Relaxed crystal structures

Sr3TiRuO7 (I4mm), relaxed in r2SCAN+U:
{"group": "I4mm", "cell": {"a": 3.907, "c": 20.451}, "sites": [["Sr", "2a", 0, 0, 0], ["Sr", "2a", 0, 0, 0.1835], ["Sr", "2a", 0, 0, 0.3697], ["Ti", "2a", 0, 0, 0.5865], ["Ru", "2a", 0, 0, 0.7818], ["O", "2a", 0, 0, 0.491], ["O", "2a", 0, 0, 0.6831], ["O", "2a", 0, 0, 0.8808], ["O", "4b", 0, 0.5, 0.0879], ["O", "4b", 0, 0.5, 0.2809]]}

Ca3FeMoO7 (Cm), relaxed in r2SCAN+U:
{"group": "Cm", "cell": {"a": 19.973, "b": 3.911, "c": 3.945, "beta": 101.01}, "sites": [["Ca", "2a", 0, 0, 0], ["Ca", "2a", 0.1645, 0, 0.1116], ["Ca", "2a", 0.3705, 0, 0.3692], ["Fe", "2a", 0.5787, 0, 0.5271], ["Mo", "2a", 0.7863, 0, 0.7655], ["O", "2a", 0.0911, 0, 0.5348], ["O", "2a", 0.2923, 0, 0.7838], ["O", "2a", 0.481, 0, 0.3789], ["O", "2a", 0.5909, 0, 0.0318], ["O", "2a", 0.694, 0, 0.6211], ["O", "2a", 0.7911, 0, 0.2519], ["O", "2a", 0.8852, 0, 0.8002]]}

Sr3FeWO7 (I4mm), relaxed in r2SCAN+U:
{"group": "I4mm", "cell": {"a": 3.969, "c": 20.669}, "sites": [["Sr", "2a", 0, 0, 0], ["Sr", "2a", 0, 0, 0.1672], ["Sr", "2a", 0, 0, 0.3678], ["Fe", "2a", 0, 0, 0.5764], ["W", "2a", 0, 0, 0.7791], ["O", "2a", 0, 0, 0.482], ["O", "2a", 0, 0, 0.6899], ["O", "2a", 0, 0, 0.8742], ["O", "4b", 0, 0.5, 0.087], ["O", "4b", 0, 0.5, 0.2827]]}

Ba3FeMoO7 (I4mm), relaxed in r2SCAN+U:
{"group": "I4mm", "cell": {"a": 4.049, "c": 21.797}, "sites": [["Ba", "2a", 0, 0, 0], ["Ba", "2a", 0, 0, 0.1715], ["Ba", "2a", 0, 0, 0.3661], ["Fe", "2a", 0, 0, 0.5756], ["Mo", "2a", 0, 0, 0.7762], ["O", "2a", 0, 0, 0.4862], ["O", "2a", 0, 0, 0.6924], ["O", "2a", 0, 0, 0.8657], ["O", "4b", 0, 0.5, 0.0866], ["O", "4b", 0, 0.5, 0.2791]]}

Sr3GaWO7 (I4mm), relaxed in r2SCAN+U:
{"group": "I4mm", "cell": {"a": 3.949, "c": 20.607}, "sites": [["Sr", "2a", 0, 0, 0], ["Sr", "2a", 0, 0, 0.1671], ["Sr", "2a", 0, 0, 0.3683], ["Ga", "2a", 0, 0, 0.5758], ["W", "2a", 0, 0, 0.7781], ["O", "2a", 0, 0, 0.4826], ["O", "2a", 0, 0, 0.6884], ["O", "2a", 0, 0, 0.8735], ["O", "4b", 0, 0.5, 0.0868], ["O", "4b", 0, 0.5, 0.2818]]}
